Relaxed crystal structures

TiNiSb (F-43m), relaxed in r2SCAN:
{"group": "F-43m", "cell": {"a": 5.91}, "sites": [["Ti", "4a", 0, 0, 0], ["Ni", "4c", 0.25, 0.25, 0.25], ["Sb", "4b", 0.5, 0.5, 0.5]]}

LiInSb (F-43m), relaxed in LDA:
{"group": "F-43m", "cell": {"a": 6.794}, "sites": [["Li", "4a", 0, 0, 0], ["In", "4c", 0.25, 0.25, 0.25], ["Sb", "4b", 0.5, 0.5, 0.5]]}

LiSnSb (F-43m), relaxed in LDA:
{"group": "F-43m", "cell": {"a": 6.478}, "sites": [["Sn", "4a", 0, 0, 0], ["Li", "4c", 0.25, 0.25, 0.25], ["Sb", "4b", 0.5, 0.5, 0.5]]}

LiSiSb (F-43m), relaxed in r2SCAN:
{"group": "F-43m", "cell": {"a": 6.16}, "sites": [["Si", "4a", 0, 0, 0], ["Li", "4c", 0.25, 0.25, 0.25], ["Sb", "4b", 0.5, 0.5, 0.5]]}

LiBiSb (F-43m), relaxed in LDA:
{"group": "F-43m", "cell": {"a": 6.633}, "sites": [["Bi", "4a", 0, 0, 0], ["Li", "4c", 0.25, 0.25, 0.25], ["Sb", "4b", 0.5, 0.5, 0.5]]}

LiSbTe (F-43m), relaxed in LDA:
{"group": "F-43m", "cell": {"a": 6.606}, "sites": [["Te", "4a", 0, 0, 0], ["Li", "4c", 0.25, 0.25, 0.25], ["Sb", "4b", 0.5, 0.5, 0.5]]}

LiGeSb (F-43m), relaxed in LDA:
{"group": "F-43m", "cell": {"a": 6.175}, "sites": [["Ge", "4a", 0, 0, 0], ["Li", "4c", 0.25, 0.25, 0.25], ["Sb", "4b", 0.5, 0.5, 0.5]]}
